Relaxed surfaces of ErScS3 (Pnma)

Miller indices refer to the conventional cell with roughly a = 7.0 Å, b = 9.4 Å, c = 6.3 Å. A slab's termination, or an adsorbate's site, needn't be the most stable one. Unless it was free, the lattice is the bulk crystal's, which may come from another functional.

A (121) slab (16 Er, 48 S and 16 Sc atoms), relaxed in r2SCAN with the first 30 atoms held:
80
Lattice="9.4057 0 0 -0.8689 13.3479 0 0 0 27.9755" pbc="T T F"
Er 0.095 2.267 11.842
Er 4.439 1.991 12.123
Sc 2.569 5.134 12.319
Sc 7.272 5.134 12.319
S -0.194 10.851 12.297
Sc 2.134 11.808 12.319
Sc 6.837 11.808 12.319
S 4.463 12.765 12.342
Er 0.698 8.277 12.516
Er 5.042 8.001 12.797
S 4.943 5.171 13.276
S 7.644 7.483 13.323
S 2.131 2.968 13.525
S 3.007 9.695 13.472
S 8.601 0.474 13.662
S 1.673 6.508 14.313
S 8.144 4.014 14.45
S 6.399 10.635 14.504
S 5.332 1.811 14.7
S 1.762 12.847 14.653
Er 4.363 12.329 15.179
Er -0.698 12.053 15.459
S 4.943 7.565 15.634
Sc 3.003 1.848 15.656
Sc 7.706 1.848 15.656
Sc 2.569 8.522 15.656
Sc 7.272 8.522 15.656
S 0.194 9.479 15.678
Er 5.836 4.991 15.853
Er 0.774 4.715 16.133
S 0.702 13.097 7.613
S 6.686 4.292 7.785
S 1.867 6.045 7.926
S 4.599 8.1 7.899
S 6.957 10.833 7.96
S 4.982 0.924 8.798
Er 4.505 5.58 8.763
Sc 2.445 1.488 8.913
Sc 2.326 8.281 8.947
Sc 7.135 2.173 9.005
Er 8.917 5.444 8.953
S 0.177 2.798 9.074
Sc 6.697 8.715 9.109
Er -0.203 11.526 9.379
Er 4.976 11.866 9.457
S -0.168 8.428 9.609
S 2.485 10.746 9.866
S 3.405 3.707 10.316
S 6.467 6.454 10.327
S 7.259 13.228 10.256
S 3.023 7.298 11.117
S 5.81 9.869 11.076
S 2.139 0.556 11.174
S 6.871 2.84 11.369
S 0.207 5.156 11.466
S 0.662 1.826 16.51
S 3.403 4.142 16.607
S 8.136 6.426 16.802
S 3.595 10.461 16.9
S 6.383 13.032 16.858
S 3.808 0.528 17.649
S 6.87 3.275 17.659
S 2.147 7.101 17.719
S 6.921 9.584 18.109
S 0.168 11.902 18.366
Er 4.429 8.464 18.519
Er 0.203 8.804 18.596
S 0.692 4.184 18.902
Sc 2.709 11.615 18.866
Er 1.357 1.538 19.022
Sc 3.14 4.809 18.97
Sc 7.08 12.049 19.028
Sc 7.829 5.494 19.063
Er 5.769 1.402 19.213
S 5.292 6.058 19.178
S 8.407 0.937 20.05
S 2.449 9.497 20.016
S 4.807 12.23 20.076
S 3.589 2.69 20.19
S 8.704 7.233 20.363

A (121) slab (16 Er, 48 S and 16 Sc atoms), relaxed in r2SCAN:
80
Lattice="9.4057 0 0 -0.8689 13.3479 0 0 0 29.2772" pbc="T T F"
S 8.112 0.232 7.793
S 8.137 4.189 8.483
S 6.622 10.585 8.467
S 2.033 12.821 8.521
S 5.331 2.123 8.741
Er 4.89 12.554 8.995
S 4.973 7.332 9.277
Er -0.522 12.057 9.259
Sc 7.753 1.913 9.449
S 0.32 9.299 9.475
Sc 3.108 1.645 9.67
Sc 2.786 8.633 9.713
Sc 7.139 8.604 9.693
Er 5.847 4.771 9.811
S 3.142 4.25 10.41
Er 0.455 4.448 10.442
S 0.701 1.747 10.531
S 3.646 10.573 10.848
S 8.217 6.539 10.918
S 6.278 13.269 11.087
S 6.98 3.329 11.693
S 2.285 7.389 11.708
S 3.814 0.735 11.833
S 0.184 11.73 11.905
S 6.916 9.545 11.99
Er 0.12 8.916 12.343
Sc 3.051 5.211 12.915
Er 4.469 8.871 12.871
Sc 2.529 11.86 12.916
Sc 7.305 11.908 12.957
S 0.669 4.313 13.103
Sc 7.653 5.353 13.072
S 5.308 6.262 13.08
Er 1.566 1.723 13.187
Er 6.008 1.388 13.324
S 4.923 11.833 13.869
S 3.911 3.109 14.045
S 8.552 0.881 14.058
S 2.115 9.691 14.109
S 8.643 7.321 14.375
S 1.632 13.215 14.902
S 7.232 4.079 15.232
S 2.591 6.307 15.219
S 8.16 10.844 15.168
S 5.352 8.702 15.409
Er 5.136 5.8 15.954
Er 0.172 5.465 16.09
S 5.835 0.925 16.197
Sc 3.49 1.835 16.206
S 1.069 2.875 16.174
Sc 2.969 8.627 16.321
Sc 8.093 1.976 16.363
Sc 7.745 8.676 16.361
Er 5.805 11.664 16.406
Er 0.749 11.62 16.934
S 3.359 10.991 17.287
S 7.329 6.453 17.444
S 0.685 8.805 17.372
S 4.164 3.858 17.584
S 7.99 13.146 17.57
S 3.996 7.266 18.19
S 2.927 0.649 18.359
S 6.628 9.962 18.429
S 1.037 5.44 18.747
Er 1.282 2.739 18.835
S 8.002 2.937 18.867
Er 5.296 2.416 19.466
Sc 8.036 5.542 19.607
Sc 3.136 11.932 19.584
Sc 7.489 11.903 19.564
Sc 3.391 5.275 19.828
S 0.548 11.237 19.802
Er 1.391 8.479 20.018
S 5.302 13.203 20
Er 5.384 7.981 20.282
S 5.812 5.064 20.536
S 3.007 2.999 20.795
S 8.242 7.714 20.757
S 3.653 9.95 20.81
S 3.032 6.956 21.484

A (101) slab (12 Er, 36 S and 12 Sc atoms), relaxed in r2SCAN:
60
Lattice="9.4057 0 0 0 9.5108 0 0 0 29.4039" pbc="T T F"
S 8.009 0.728 7.655
S 8.009 4.027 7.655
Er 6.014 2.378 8.33
Er 0.343 2.378 8.748
S 3.137 2.378 8.693
S 5.301 5.327 9.349
S 5.301 8.939 9.349
S 8.644 7.133 9.578
Sc 7.699 4.904 9.935
Sc 7.699 9.362 9.935
Sc 3.1 0.065 10.1
Sc 3.1 4.691 10.1
S 7.067 2.378 10.622
S 0.714 0.601 10.738
S 0.714 4.154 10.738
S 2.64 7.133 10.784
Er 5.275 7.133 11.6
Er 0.148 7.133 12.05
S 3.868 0.747 12.329
S 3.868 4.009 12.329
S 7.249 5.436 12.41
S 7.249 8.83 12.41
Er 1.533 2.378 12.701
Er 5.962 2.378 13.074
S 8.525 2.378 13.819
S 1.074 5.449 14.04
S 1.074 8.817 14.04
S 4.321 7.133 14.19
Sc 3.438 0 14.702
Sc 8.14 0 14.702
Sc 3.438 4.755 14.702
Sc 8.14 4.755 14.702
S 2.554 2.378 15.214
S 5.801 0.694 15.364
S 5.801 4.062 15.364
S 7.756 7.133 15.585
Er 0.913 7.133 16.33
Er 5.342 7.133 16.703
S 9.032 0.68 16.994
S 9.032 4.075 16.994
S 3.007 5.502 17.075
S 3.007 8.764 17.075
Er 6.727 2.378 17.353
Er 1.6 2.378 17.804
S 4.235 2.378 18.62
S 6.162 5.356 18.665
S 6.162 8.91 18.665
S 9.214 7.133 18.781
Sc 3.775 4.82 19.303
Sc 3.775 9.446 19.303
Sc 8.582 0.149 19.469
Sc 8.582 4.607 19.469
S 7.637 2.378 19.826
S 1.574 0.572 20.055
S 1.574 4.184 20.055
S 3.738 7.133 20.711
Er 6.532 7.133 20.656
Er 0.861 7.133 21.074
S 8.272 5.483 21.749
S 8.272 8.783 21.749

A (100) slab (8 Er, 24 S and 8 Sc atoms), relaxed in r2SCAN:
40
Lattice="6.3362 0 0 0 9.5108 0 0 0 28.2652" pbc="T T F"
S 5.466 4.973 7.833
S 5.466 9.293 7.833
S 2.297 7.133 8.294
Er 6.099 2.378 8.699
S 3.58 2.378 9.006
Sc 3.301 4.952 8.968
Sc 3.301 9.314 8.968
Er 6.228 7.133 9.422
S 1.18 0.656 10.259
S 1.18 4.1 10.259
S 4.287 5.487 11.138
S 4.287 8.78 11.138
Er 2.842 2.378 11.694
S 0.966 7.133 11.973
Sc 0.019 4.794 12.379
Sc 0.019 9.473 12.379
S 5.386 2.378 12.645
Er 3.394 7.133 13.146
S 2.037 0.699 13.693
S 2.037 4.056 13.693
S 5.206 5.455 14.572
S 5.206 8.812 14.572
Er 0.226 2.378 15.12
S 2.218 7.133 15.62
Sc 3.188 0.038 15.887
Sc 3.188 4.717 15.887
S 4.134 2.378 16.292
Er 6.01 7.133 16.571
S 1.119 0.731 17.127
S 1.119 4.024 17.127
S 4.349 5.411 18.006
S 4.349 8.855 18.006
Er 3.059 2.378 18.843
Sc 0.132 0.196 19.297
Sc 0.132 4.559 19.297
S 0.412 7.133 19.26
Er 2.931 7.133 19.567
S 5.465 2.378 19.971
S 2.298 0.217 20.432
S 2.298 4.538 20.432
